Relaxed surfaces of Ba2MnWO6 (Fm-3m)

Miller indices refer to the conventional cell with roughly a = 8.3 Å. A slab's termination, or an adsorbate's site, needn't be the most stable one. Unless it was free, the lattice is the bulk crystal's, which may come from another functional.

A (110) slab (12 Ba, 6 Mn, 36 O and 6 W atoms), relaxed in r2SCAN+U:
60
Lattice="10.0707 0 0 -3.3569 9.4948 0 0 0 24.3399" pbc="T T F"
O 5.889 1.211 8.011
O 7.533 3.531 8.005
O -0.83 5.963 8.008
O 0.81 8.286 8.007
W 6.705 2.379 9.097
W -0.002 7.119 9.097
Ba 3.511 1.063 9.315
O 8.353 1.216 9.287
O 5.072 3.539 9.282
Ba -0.177 3.674 9.313
Ba 6.88 5.821 9.311
O 1.634 5.965 9.279
O -1.65 8.281 9.286
Ba 3.187 8.432 9.315
Mn 10.064 0.001 9.535
Mn 3.35 4.75 9.541
O 7.507 3.496 10.65
O 0.784 8.25 10.65
O 5.925 1.255 10.655
O -0.798 6.005 10.653
O 0.904 1.278 10.795
O 2.437 3.458 10.773
O 4.256 6.035 10.789
O 5.797 8.215 10.792
Mn 5.029 0.002 12.176
O 3.238 1.278 12.174
Ba 8.242 1.292 12.173
W 1.675 2.376 12.176
O 0.114 3.478 12.176
Ba 5.176 3.459 12.179
Mn 8.387 4.75 12.176
Ba 1.528 6.039 12.18
O 6.588 6.019 12.174
W 5.03 7.124 12.179
Ba -1.54 8.21 12.174
O 3.467 8.224 12.181
O 0.913 1.291 13.573
O 2.452 3.477 13.55
O 4.262 6.037 13.571
O 5.802 8.217 13.565
O 5.914 1.254 13.7
O 7.495 3.493 13.695
O -0.798 6.001 13.698
O 0.781 8.24 13.694
Mn 10.068 0.004 14.818
Mn 3.354 4.75 14.82
Ba 3.524 1.074 15.036
Ba -0.171 3.686 15.038
Ba 6.877 5.818 15.038
Ba 3.185 8.426 15.032
O 8.352 1.218 15.067
O 5.067 3.533 15.068
O 1.634 5.963 15.065
O -1.649 8.281 15.071
W 6.712 2.375 15.253
W -0.007 7.125 15.253
O 5.89 1.213 16.341
O 7.53 3.54 16.34
O -0.825 5.962 16.343
O 0.818 8.288 16.337

A (110) slab with H added as an adsorbate (12 Ba, 1 H, 6 Mn, 36 O and 6 W atoms, net moment 1 μB), relaxed in r2SCAN+U with the first 16 atoms held:
61
Lattice="10.0707 0 0 -3.3569 9.4948 0 0 0 24.3399" pbc="T T F"
O 7.517 3.521 6.73
O 0.804 8.268 6.73
O 5.88 1.204 6.768
O -0.833 5.951 6.768
W 6.711 2.378 7.844
W -0.004 7.126 7.844
Ba 3.524 1.068 8.048
O 8.353 1.22 8.036
O 5.069 3.54 8.037
Ba -0.178 3.685 8.047
Ba 6.881 5.814 8.047
O 1.639 5.967 8.037
O -1.644 8.287 8.036
Ba 3.179 8.432 8.047
Mn 3.328 4.716 8.318
Mn 6.685 9.463 8.318
O 0.961 1.418 9.292
O 4.358 6.173 9.325
O 5.902 1.237 9.419
O 7.494 3.469 9.42
O -0.82 5.984 9.405
O 0.78 8.226 9.394
O 2.537 3.6 9.705
O 5.893 8.3 9.753
Ba 8.283 1.236 10.845
W 1.645 2.339 10.942
Ba 5.118 3.403 10.877
Mn 8.378 4.751 10.922
O 6.548 5.92 10.929
Ba 1.482 5.999 10.87
W 5.006 7.038 10.916
Ba -1.559 8.205 10.905
O 3.467 8.198 10.945
Mn 1.663 9.457 10.926
O 3.205 1.234 10.962
O 0.092 3.475 11.01
O 4.077 5.813 12.049
O 0.673 1.079 12.194
O 0.745 8.225 12.43
O -0.866 5.974 12.466
O 5.666 7.938 12.51
O 5.95 1.183 12.572
O 2.371 3.221 12.647
O 7.346 3.357 12.57
Mn 6.715 9.322 13.543
Mn 3.16 4.785 13.56
Ba 3.147 8.196 13.724
Ba 3.447 1.021 13.764
Ba -0.042 3.725 13.784
O 1.532 5.978 13.754
Ba 6.884 5.774 13.921
O -1.649 8.262 13.853
W 6.979 2.133 14.033
W -0.057 7.127 14.002
O 8.301 0.852 14.102
O 4.723 4.544 14.737
O 5.584 1.755 15.084
O 7.704 3.402 15.077
O -0.823 5.961 15.129
O 0.842 8.267 15.069
H 4.853 3.794 15.329

A (110) slab with H added as an adsorbate (12 Ba, 1 H, 6 Mn, 36 O and 6 W atoms, net moment 1 μB), relaxed in r2SCAN+U with the first 16 atoms held:
61
Lattice="10.0707 0 0 -3.3569 9.4948 0 0 0 24.3399" pbc="T T F"
O 7.517 3.521 6.73
O 0.804 8.268 6.73
O 5.88 1.204 6.768
O -0.833 5.951 6.768
W 6.711 2.378 7.844
W -0.004 7.126 7.844
Ba 3.524 1.068 8.048
O 8.353 1.22 8.036
O 5.069 3.54 8.037
Ba -0.178 3.685 8.047
Ba 6.881 5.814 8.047
O 1.639 5.967 8.037
O -1.644 8.287 8.036
Ba 3.179 8.432 8.047
Mn 3.328 4.716 8.318
Mn 6.685 9.463 8.318
O 0.996 1.409 9.26
O 5.906 1.227 9.403
O 7.478 3.48 9.396
O -0.817 5.988 9.413
O 4.354 6.168 9.367
O 0.778 8.219 9.417
O 2.55 3.625 9.736
O 5.881 8.329 9.788
Ba 8.228 1.27 10.922
W 1.622 2.312 10.927
Ba 5.126 3.407 10.91
Mn 8.347 4.69 10.89
Ba 1.538 5.96 10.859
W 4.994 7.067 10.935
Ba -1.579 8.234 10.87
Mn 1.659 9.488 10.92
O 3.202 1.227 10.963
O 0.079 3.449 10.958
O 6.577 5.993 10.96
O 3.44 8.183 10.963
O 4.113 5.809 12.093
O 0.72 1.041 12.169
O -0.81 5.981 12.442
O 5.898 1.233 12.455
O 7.492 3.483 12.483
O 5.622 7.954 12.563
O 0.781 8.257 12.589
O 2.259 3.225 12.655
Mn 3.281 4.659 13.526
Mn 6.636 9.393 13.535
Ba 3.444 1.074 13.776
O 8.293 1.162 13.841
Ba -0.196 3.516 13.784
O 5.053 3.511 13.827
Ba 6.785 5.717 13.801
O 1.588 5.964 13.803
O -1.656 8.19 13.82
Ba 3.166 8.405 13.787
W -0.095 6.99 13.859
W 6.666 2.325 14.019
O 5.825 1.172 15.107
O 7.491 3.473 15.127
O -0.806 5.946 15.128
O 0.777 8.247 15.232
H 0.594 7.984 16.139

A (110) slab with H added as an adsorbate (12 Ba, 1 H, 6 Mn, 36 O and 6 W atoms, net moment 1 μB), relaxed in r2SCAN+U with the first 16 atoms held:
61
Lattice="10.0707 0 0 -3.3569 9.4948 0 0 0 24.3399" pbc="T T F"
O 7.517 3.521 6.73
O 0.804 8.268 6.73
O 5.88 1.204 6.768
O -0.833 5.951 6.768
W 6.711 2.378 7.844
W -0.004 7.126 7.844
Ba 3.524 1.068 8.048
O 8.353 1.22 8.036
O 5.069 3.54 8.037
Ba -0.178 3.685 8.047
Ba 6.881 5.814 8.047
O 1.639 5.967 8.037
O -1.644 8.287 8.036
Ba 3.179 8.432 8.047
Mn 3.328 4.716 8.318
Mn 6.685 9.463 8.318
O 0.994 1.405 9.339
O 4.345 6.158 9.337
O 5.901 1.234 9.398
O 7.486 3.478 9.39
O -0.81 5.983 9.398
O 0.771 8.221 9.41
O 2.527 3.566 9.734
O 5.866 8.327 9.734
O 3.203 1.216 10.924
Ba 8.207 1.265 10.923
W 1.639 2.321 10.919
Ba 5.16 3.421 10.922
O 0.1 3.455 10.91
Mn 8.358 4.71 10.899
Ba 1.513 5.999 10.909
O 6.574 6.006 10.915
W 4.988 7.074 10.919
Ba -1.57 8.178 10.916
O 3.426 8.18 10.921
Mn 1.663 9.484 10.927
O 0.735 1.096 12.068
O 4.133 5.81 12.062
O 7.487 3.483 12.446
O -0.827 5.941 12.429
O 5.899 1.236 12.451
O 2.308 3.237 12.49
O 5.621 8.013 12.492
O 0.805 8.264 12.588
Mn 3.298 4.682 13.538
Mn 6.655 9.428 13.539
Ba 3.487 1.054 13.81
O 8.333 1.203 13.805
O 5.055 3.52 13.804
Ba -0.187 3.641 13.781
Ba 6.854 5.805 13.783
O 1.694 5.894 13.799
O -1.741 8.293 13.778
Ba 3.182 8.402 13.816
W -0.053 7.03 13.917
W 6.69 2.363 13.996
O 5.877 1.207 15.1
O 7.515 3.523 15.089
O -0.797 5.993 15.163
O 0.851 8.348 15.27
H 0.676 8.1 16.181

A (110) slab with H added as an adsorbate (12 Ba, 1 H, 6 Mn, 36 O and 6 W atoms, net moment 1 μB), relaxed in r2SCAN+U with the first 16 atoms held:
61
Lattice="10.0707 0 0 -3.3569 9.4948 0 0 0 24.3399" pbc="T T F"
O 7.517 3.521 6.73
O 0.804 8.268 6.73
O 5.88 1.204 6.768
O -0.833 5.951 6.768
W 6.711 2.378 7.844
W -0.004 7.126 7.844
Ba 3.524 1.068 8.048
O 8.353 1.22 8.036
O 5.069 3.54 8.037
Ba -0.178 3.685 8.047
Ba 6.881 5.814 8.047
O 1.639 5.967 8.037
O -1.644 8.287 8.036
Ba 3.179 8.432 8.047
Mn 3.328 4.716 8.318
Mn 6.685 9.463 8.318
O 0.984 1.386 9.291
O 5.909 1.231 9.401
O 7.48 3.486 9.399
O -0.817 5.992 9.426
O 4.328 6.14 9.397
O 0.776 8.22 9.409
O 2.538 3.602 9.712
O 5.854 8.312 9.75
Mn 5.024 0.012 10.89
Ba 8.232 1.272 10.926
W 1.623 2.311 10.93
Ba 5.123 3.417 10.912
Mn 8.357 4.707 10.921
Ba 1.523 5.941 10.865
W 4.984 7.074 10.937
Ba -1.604 8.22 10.872
O 3.201 1.22 10.971
O 0.078 3.449 10.953
O 6.568 5.998 10.957
O 3.425 8.181 10.962
O 4.126 5.843 12.137
O 0.731 1.071 12.202
O 5.863 1.195 12.462
O 7.456 3.441 12.476
O 5.636 8.007 12.523
O 0.731 8.199 12.47
O 2.277 3.252 12.638
O -0.862 5.899 12.587
Mn 3.289 4.677 13.542
Mn 6.646 9.414 13.553
Ba 3.452 1.12 13.779
O 8.282 1.158 13.847
O 5.048 3.512 13.836
Ba -0.188 3.563 13.766
Ba 6.806 5.758 13.773
O 1.578 5.972 13.816
O -1.666 8.204 13.808
Ba 3.199 8.449 13.801
W 0.014 7.161 13.869
W 6.667 2.344 14.022
O 5.811 1.169 15.09
O 7.484 3.471 15.143
O -0.901 5.896 15.209
O 0.697 8.159 15.179
H -0.772 6.177 16.119

A (110) slab with H added as an adsorbate (12 Ba, 1 H, 6 Mn, 36 O and 6 W atoms, net moment 1 μB), relaxed in r2SCAN+U with the first 16 atoms held:
61
Lattice="10.0707 0 0 -3.3569 9.4948 0 0 0 24.3399" pbc="T T F"
O 7.517 3.521 6.73
O 0.804 8.268 6.73
O 5.88 1.204 6.768
O -0.833 5.951 6.768
W 6.711 2.378 7.844
W -0.004 7.126 7.844
Ba 3.524 1.068 8.048
O 8.353 1.22 8.036
O 5.069 3.54 8.037
Ba -0.178 3.685 8.047
Ba 6.881 5.814 8.047
O 1.639 5.967 8.037
O -1.644 8.287 8.036
Ba 3.179 8.432 8.047
Mn 3.328 4.716 8.318
Mn 6.685 9.463 8.318
O 5.91 1.238 9.409
O 0.971 1.4 9.354
O 7.488 3.473 9.403
O -0.813 5.979 9.392
O 4.33 6.15 9.355
O 0.779 8.231 9.386
O 2.491 3.563 9.704
O 5.871 8.302 9.718
Ba 8.249 1.246 10.85
O 3.217 1.253 10.909
W 1.638 2.328 10.923
O 0.074 3.437 10.935
Ba 5.151 3.43 10.903
Mn 8.378 4.734 10.926
Ba 1.479 6.029 10.923
O 6.555 5.964 10.917
W 4.996 7.068 10.926
Ba -1.531 8.161 10.944
O 3.455 8.207 10.93
Mn 1.656 9.465 10.931
O 0.758 1.093 12.085
O 4.119 5.825 12.094
O -0.833 5.949 12.417
O 0.803 8.25 12.427
O 5.914 1.312 12.491
O 2.325 3.277 12.461
O 7.415 3.427 12.514
O 5.656 8.014 12.477
Mn 6.739 9.363 13.544
Mn 3.176 4.768 13.57
Ba 3.5 1.012 13.81
Ba -0.107 3.753 13.821
Ba 6.875 5.785 13.817
O -1.719 8.312 13.839
Ba 3.102 8.263 13.806
O 8.455 1.106 13.893
O 1.633 5.908 13.886
W 6.948 2.158 13.984
W -0.05 7.112 14.035
O 4.79 3.706 14.194
O -0.936 5.859 15.037
O 5.87 1.217 15.066
O 7.436 3.462 15.106
H 4.951 3.597 15.138
O 0.829 8.323 15.062

A (110) slab with H added as an adsorbate (12 Ba, 1 H, 6 Mn, 36 O and 6 W atoms, net moment 1 μB), relaxed in r2SCAN+U with the first 16 atoms held:
61
Lattice="10.0707 0 0 -3.3569 9.4948 0 0 0 24.3399" pbc="T T F"
O 7.517 3.521 6.73
O 0.804 8.268 6.73
O 5.88 1.204 6.768
O -0.833 5.951 6.768
W 6.711 2.378 7.844
W -0.004 7.126 7.844
Ba 3.524 1.068 8.048
O 8.353 1.22 8.036
O 5.069 3.54 8.037
Ba -0.178 3.685 8.047
Ba 6.881 5.814 8.047
O 1.639 5.967 8.037
O -1.644 8.287 8.036
Ba 3.179 8.432 8.047
Mn 3.328 4.716 8.318
Mn 6.685 9.463 8.318
O 4.329 6.147 9.284
O 5.906 1.236 9.416
O 0.982 1.41 9.378
O 7.499 3.471 9.41
O -0.809 5.979 9.404
O 0.77 8.238 9.399
O 2.498 3.568 9.746
O 5.89 8.339 9.696
Ba 8.249 1.221 10.837
W 1.64 2.325 10.938
Ba 5.137 3.471 10.899
Mn 8.375 4.737 10.916
Ba 1.53 6.024 10.896
W 5 7.073 10.935
Ba -1.571 8.164 10.881
Mn 1.657 9.469 10.922
O 3.226 1.256 10.951
O 0.079 3.446 10.979
O 6.559 5.962 10.957
O 3.446 8.206 10.98
O 0.763 1.076 12.094
O 4.098 5.778 12.2
O 5.915 1.309 12.521
O 2.301 3.248 12.52
O 7.408 3.422 12.542
O -0.844 5.98 12.456
O 0.771 8.226 12.473
O 5.644 7.978 12.636
Mn 6.739 9.344 13.51
Mn 3.133 4.764 13.6
Ba 3.546 1.048 13.807
Ba -0.136 3.756 13.794
Ba 6.778 5.75 13.778
O 1.536 5.939 13.828
Ba 3.138 8.219 13.769
O -1.641 8.284 13.834
O 8.488 1.126 13.928
W 6.962 2.139 14.006
W -0.094 7.131 14.015
O 4.724 3.686 14.288
O 5.89 1.183 15.088
O 7.421 3.46 15.127
O -0.901 5.944 15.098
O 0.78 8.227 15.131
H 4.939 3.581 15.221

A (110) slab with H added as an adsorbate (12 Ba, 1 H, 6 Mn, 36 O and 6 W atoms, net moment 1 μB), relaxed in r2SCAN+U with the first 16 atoms held:
61
Lattice="10.0707 0 0 -3.3569 9.4948 0 0 0 24.3399" pbc="T T F"
O 7.517 3.521 6.73
O 0.804 8.268 6.73
O 5.88 1.204 6.768
O -0.833 5.951 6.768
W 6.711 2.378 7.844
W -0.004 7.126 7.844
Ba 3.524 1.068 8.048
O 8.353 1.22 8.036
O 5.069 3.54 8.037
Ba -0.178 3.685 8.047
Ba 6.881 5.814 8.047
O 1.639 5.967 8.037
O -1.644 8.287 8.036
Ba 3.179 8.432 8.047
Mn 3.328 4.716 8.318
Mn 6.685 9.463 8.318
O 5.697 8.057 9.338
O 5.911 1.268 9.404
O 2.34 3.316 9.4
O 7.503 3.508 9.381
O -0.783 6.004 9.425
O 0.792 8.243 9.389
O 0.801 1.146 9.706
O 4.168 5.906 9.719
Mn 5.055 0.032 10.902
O 3.196 1.216 10.945
Ba 8.224 1.314 10.937
O 0.095 3.454 10.94
Ba 5.157 3.47 10.916
Mn 8.373 4.742 10.933
Ba 1.567 5.979 10.862
O 6.617 6.067 10.927
W 5.038 7.149 10.933
Ba -1.559 8.216 10.879
O 3.49 8.261 10.91
W 1.652 2.344 10.951
O 2.525 3.558 12.146
O 5.911 8.391 12.114
O 7.395 3.555 12.423
O 0.911 8.138 12.407
O 5.803 1.266 12.462
O 0.952 1.375 12.468
O 4.361 6.2 12.462
O -0.762 5.873 12.574
Mn 3.372 4.789 13.545
O 8.21 1.335 13.72
O -1.45 8.204 13.656
Mn -3.355 9.49 13.665
Ba 3.51 1.132 13.827
Ba -0.189 3.613 13.822
O 4.993 3.58 13.811
O 1.672 5.9 13.797
Ba 6.864 5.87 13.803
W 0.13 7.167 13.829
Ba 3.303 8.524 13.853
W 6.66 2.437 13.998
O 5.831 1.279 15.103
O 7.477 3.611 15.086
O 0.867 8.192 15.101
O -0.78 5.948 15.209
H -0.616 6.214 16.117

A (110) slab with H added as an adsorbate (12 Ba, 1 H, 6 Mn, 36 O and 6 W atoms, net moment 1 μB), relaxed in r2SCAN+U with the first 16 atoms held:
61
Lattice="10.0707 0 0 -3.3569 9.4948 0 0 0 24.3399" pbc="T T F"
O 7.517 3.521 6.73
O 0.804 8.268 6.73
O 5.88 1.204 6.768
O -0.833 5.951 6.768
W 6.711 2.378 7.844
W -0.004 7.126 7.844
Ba 3.524 1.068 8.048
O 8.353 1.22 8.036
O 5.069 3.54 8.037
Ba -0.178 3.685 8.047
Ba 6.881 5.814 8.047
O 1.639 5.967 8.037
O -1.644 8.287 8.036
Ba 3.179 8.432 8.047
Mn 3.328 4.716 8.318
Mn 6.685 9.463 8.318
O 5.904 1.237 9.394
O 0.966 1.394 9.365
O 7.489 3.482 9.394
O -0.805 5.989 9.416
O 4.343 6.128 9.365
O 0.774 8.226 9.393
O 2.503 3.557 9.71
O 5.868 8.3 9.711
O 3.195 1.23 10.914
Ba 8.21 1.264 10.922
W 1.632 2.327 10.922
Ba 5.158 3.421 10.922
O 0.096 3.472 10.926
Mn 8.366 4.719 10.927
Ba 1.521 6 10.911
O 6.59 6.004 10.93
W 4.997 7.069 10.921
Ba -1.571 8.187 10.915
O 3.443 8.178 10.91
Mn 1.663 9.481 10.907
O 0.737 1.117 12.096
O 4.151 5.823 12.093
O 5.891 1.219 12.428
O 0.794 8.245 12.442
O 2.32 3.25 12.477
O 7.474 3.462 12.462
O 5.636 8.024 12.479
O -0.847 5.926 12.566
Mn 3.296 4.677 13.547
Mn 6.654 9.422 13.548
Ba 3.477 1.035 13.787
O 8.313 1.178 13.804
O 5.041 3.493 13.804
Ba -0.19 3.623 13.797
Ba 6.827 5.784 13.792
O 1.684 5.88 13.793
O -1.723 8.316 13.777
Ba 3.171 8.387 13.787
W 0.025 7.143 13.911
W 6.674 2.333 13.993
O 5.836 1.148 15.06
O 7.476 3.462 15.123
O -0.933 5.82 15.23
O 0.735 8.147 15.194
H -0.78 6.045 16.148

A (110) slab with H added as an adsorbate (12 Ba, 1 H, 6 Mn, 36 O and 6 W atoms, net moment 1 μB), relaxed in r2SCAN+U with the first 16 atoms held:
61
Lattice="10.0707 0 0 -3.3569 9.4948 0 0 0 24.3399" pbc="T T F"
O 7.517 3.521 6.73
O 0.804 8.268 6.73
O 5.88 1.204 6.768
O -0.833 5.951 6.768
W 6.711 2.378 7.844
W -0.004 7.126 7.844
Ba 3.524 1.068 8.048
O 8.353 1.22 8.036
O 5.069 3.54 8.037
Ba -0.178 3.685 8.047
Ba 6.881 5.814 8.047
O 1.639 5.967 8.037
O -1.644 8.287 8.036
Ba 3.179 8.432 8.047
Mn 3.328 4.716 8.318
Mn 6.685 9.463 8.318
O 2.308 3.291 9.249
O 5.664 8.031 9.344
O 5.933 1.258 9.427
O 7.504 3.506 9.399
O -0.8 6.012 9.416
O 0.801 8.253 9.387
O 0.763 1.086 9.745
O 4.139 5.882 9.779
Ba 8.3 1.286 10.838
Mn 5.03 0.003 10.916
W 1.695 2.401 10.93
Ba 5.157 3.461 10.902
Mn -1.671 4.759 10.92
Ba 1.515 6.035 10.895
O 6.585 6.004 10.948
W 5.035 7.124 10.934
Ba -1.523 8.234 10.882
O 3.259 1.297 10.956
O 0.105 3.486 10.975
O 3.472 8.238 10.974
O 5.934 8.389 12.069
O 2.607 3.684 12.171
O 0.775 8.271 12.446
O 5.94 1.33 12.542
O 7.438 3.448 12.514
O -0.808 5.997 12.477
O 4.405 6.221 12.535
O 1.059 1.503 12.663
Mn -3.232 9.482 13.497
Mn 3.245 4.91 13.575
Ba 3.524 1.143 13.773
Ba -0.015 3.756 13.764
Ba 6.893 5.779 13.809
O 1.601 6.037 13.824
O -1.665 8.249 13.83
Ba 3.114 8.343 13.791
O 8.451 1.075 13.931
W 6.994 2.188 14.006
W -0.055 7.169 14.015
O 4.802 3.78 14.27
O 5.894 1.327 15.127
O 7.555 3.515 15.081
O -0.802 5.99 15.135
O 0.793 8.338 15.088
H 4.959 3.606 15.204

A (110) slab (12 Ba, 6 Mn, 36 O and 6 W atoms), relaxed in r2SCAN+U with the first 16 atoms held:
60
Lattice="10.0707 0 0 -3.3569 9.4948 0 0 0 24.3399" pbc="T T F"
O 7.517 3.521 6.73
O 0.804 8.268 6.73
O 5.88 1.204 6.768
O -0.833 5.951 6.768
W 6.711 2.378 7.844
W -0.004 7.126 7.844
Ba 3.524 1.068 8.048
O 8.353 1.22 8.036
O 5.069 3.54 8.037
Ba -0.178 3.685 8.047
Ba 6.881 5.814 8.047
O 1.639 5.967 8.037
O -1.644 8.287 8.036
Ba 3.179 8.432 8.047
Mn 3.328 4.716 8.318
Mn 6.685 9.463 8.318
O 2.321 3.296 9.341
O 5.68 8.047 9.345
O 5.919 1.258 9.407
O 7.504 3.503 9.38
O -0.795 6.006 9.407
O 0.791 8.25 9.38
O 4.151 5.879 9.749
O 0.793 1.129 9.75
Mn 5.03 0.001 10.922
O 3.232 1.274 10.92
Ba 8.231 1.298 10.923
W 1.673 2.376 10.921
Ba 5.192 3.449 10.922
O 0.113 3.477 10.922
Mn 8.389 4.749 10.922
Ba 1.516 6.048 10.922
O 6.59 6.023 10.921
W 5.03 7.123 10.922
Ba -1.526 8.199 10.923
O 3.47 8.224 10.922
O 2.553 3.621 12.091
O 5.909 8.369 12.094
O 7.498 3.491 12.436
O 0.783 8.239 12.435
O 5.912 1.247 12.463
O 1.023 1.454 12.5
O -0.801 5.995 12.462
O 4.38 6.201 12.499
Mn 0.018 0.035 13.527
Mn 3.374 4.783 13.524
Ba 3.526 1.066 13.796
O 8.347 1.21 13.81
O 5.064 3.532 13.806
Ba -0.176 3.683 13.796
Ba 6.883 5.814 13.796
O 1.636 5.958 13.803
O -1.648 8.277 13.808
Ba 3.182 8.432 13.796
W 6.706 2.374 14.001
W -0.006 7.121 13.999
O 5.898 1.231 15.113
O 7.536 3.548 15.076
O -0.812 5.975 15.112
O 0.825 8.293 15.075
